Relaxed structures: Fm-3m Ag(100) on Pm-3m ScF3(100)

4 cells of Ag(100) on 2 of ScF3(100), with [01-1] along [011]; the film is strained by −1.2% and −1.2% in the plane and +1.7% along its normal. The learned potential PET-MAD placed the film on the substrate, for up to three pairs of terminations. DFT then relaxed up to 6 Å on each side of the interface, with the rest of the substrate held and the rest of the film rigid, and the same atoms of each slab alone.

The interface (Ag24F30Sc10), relaxed in r2SCAN+rVV10:
64
Lattice="4.0316 4.0316 0 -4.0316 4.0316 0 0 0 46.08" pbc="T T F"
F 0.011 0.033 7.05
Sc 4.031 4.031 8.879
F 0.006 2.064 8.981
F -1.969 4.018 8.982
F 1.966 4.043 8.962
F -0.019 5.997 8.955
Sc -0.001 4.03 9.18
F 0.004 4.041 11.103
F 4.026 4.034 11.074
Sc 0 0 13.095
F 0 2.016 13.095
F -2.016 4.032 13.095
Sc 0 4.032 13.095
F 2.016 4.032 13.095
F 0 6.047 13.095
F 0 0 15.111
F 0 4.032 15.111
Sc 0 0 17.127
F 0 2.016 17.127
F -2.016 4.032 17.127
Sc 0 4.032 17.127
F 2.016 4.032 17.127
F 0 6.047 17.127
F 0 0 19.142
F 0 4.032 19.142
Sc 0 0 21.158
F 0 2.016 21.158
F -2.016 4.032 21.158
Sc 0 4.032 21.158
F 2.016 4.032 21.158
F 0 6.047 21.158
F -0.003 0.006 23.193
F 0 4.031 23.154
Sc -0.002 0.004 25.184
F -0.012 1.998 25.201
F -2.04 4.046 25.192
Sc -0.002 4.036 25.185
F 2.036 4.026 25.198
F 0.008 6.074 25.19
F -0.008 4.046 27.093
Ag -0.016 1.979 28.702
Ag -2.091 4.055 28.698
Ag 2.061 4.055 28.701
Ag -0.015 6.131 28.698
Ag -2.032 2.039 30.744
Ag 2.001 2.039 30.744
Ag -0.016 4.055 30.717
Ag -0.015 0.023 30.765
Ag -0.016 2.04 32.807
Ag -2.031 4.055 32.807
Ag 2 4.055 32.807
Ag -0.016 6.07 32.807
Ag -0.016 0.024 34.868
Ag -2.032 2.039 34.868
Ag 2 2.039 34.868
Ag -0.016 4.055 34.868
Ag -0.019 2.037 36.953
Ag -2.035 4.053 36.953
Ag 1.997 4.053 36.953
Ag -0.019 6.069 36.953
Ag -0.019 0.023 38.998
Ag -2.035 2.038 38.998
Ag 1.996 2.038 38.998
Ag -0.019 4.054 38.998

The strained slab of Fm-3m Ag(100) alone (Ag24), relaxed in r2SCAN+rVV10:
24
Lattice="4.0316 4.0316 0 -4.0316 4.0316 0 0 0 24" pbc="T T F"
Ag -0.02 2.051 6.829
Ag -2.037 4.063 6.833
Ag 2 4.065 6.832
Ag -0.019 6.079 6.837
Ag -0.017 0.033 8.878
Ag -2.031 2.046 8.881
Ag 1.996 2.049 8.879
Ag -0.019 4.063 8.882
Ag -0.019 2.044 10.966
Ag -2.029 4.068 10.964
Ag 1.998 4.059 10.964
Ag -0.012 6.082 10.962
Ag -0.016 0.029 13.041
Ag -2.032 2.045 13.041
Ag 2 2.045 13.041
Ag -0.016 4.061 13.041
Ag -0.019 2.043 15.125
Ag -2.035 4.059 15.125
Ag 1.996 4.059 15.125
Ag -0.019 6.074 15.125
Ag -0.02 0.028 17.171
Ag -2.035 2.044 17.171
Ag 1.996 2.044 17.171
Ag -0.02 4.06 17.171
